Relaxed surfaces of ThP2O7 (Cmcm)

Miller indices refer to the conventional cell with roughly a = 5.9 Å, b = 9.7 Å, c = 12.6 Å. A slab's termination, or an adsorbate's site, needn't be the most stable one. Unless it was free, the lattice is the bulk crystal's, which may come from another functional.

A (010) slab (42 O, 12 P and 6 Th atoms), relaxed in r2SCAN:
60
Lattice="5.8794 0 0 0 12.6403 0 0 0 30.7913" pbc="T T F"
O 4.781 0.808 8.985
O 4.781 5.521 8.985
O 5.592 3.165 9.269
O 1.281 1.32 9.892
P 5.676 1.681 9.868
P 5.676 4.648 9.868
O 1.281 5.009 9.892
Th 3.181 0.173 10.678
Th 3.181 6.157 10.678
O 1.445 7.687 11.14
O 4.777 7.765 11.138
O 4.777 11.204 11.138
O 1.445 11.282 11.14
O 4.986 1.643 11.233
O 4.986 4.686 11.233
P 0.181 7.965 11.94
P 0.181 11.004 11.94
O 0.226 9.485 12.411
O 2.815 0.801 12.781
O 2.815 5.528 12.781
O 0.127 7.186 13.245
O 0.127 11.784 13.245
O 2.948 3.165 13.423
P 2.95 1.686 14.016
P 2.95 4.643 14.016
O 4.256 1.458 14.745
O 4.256 4.871 14.745
O 1.742 1.528 14.914
O 1.742 4.801 14.914
Th 0.062 0.005 15.371
Th 0.062 6.325 15.371
O 1.742 7.848 15.828
O 1.742 11.121 15.828
O 4.256 7.778 15.997
O 4.256 11.191 15.997
P 2.95 8.006 16.726
P 2.95 10.963 16.726
O 2.948 9.485 17.319
O 0.127 0.866 17.497
O 0.127 5.464 17.497
O 2.815 7.121 17.961
O 2.815 11.848 17.961
O 0.226 3.165 18.33
P 0.181 1.645 18.801
P 0.181 4.684 18.801
O 4.986 7.963 19.509
O 4.986 11.006 19.509
O 1.445 1.367 19.602
O 4.777 1.445 19.604
O 4.777 4.884 19.604
O 1.445 4.962 19.602
Th 3.181 6.493 20.064
Th 3.181 12.477 20.064
O 1.281 7.641 20.849
O 1.281 11.329 20.849
P 5.676 8.001 20.874
P 5.676 10.968 20.874
O 5.592 9.485 21.473
O 4.781 7.128 21.757
O 4.781 11.841 21.757
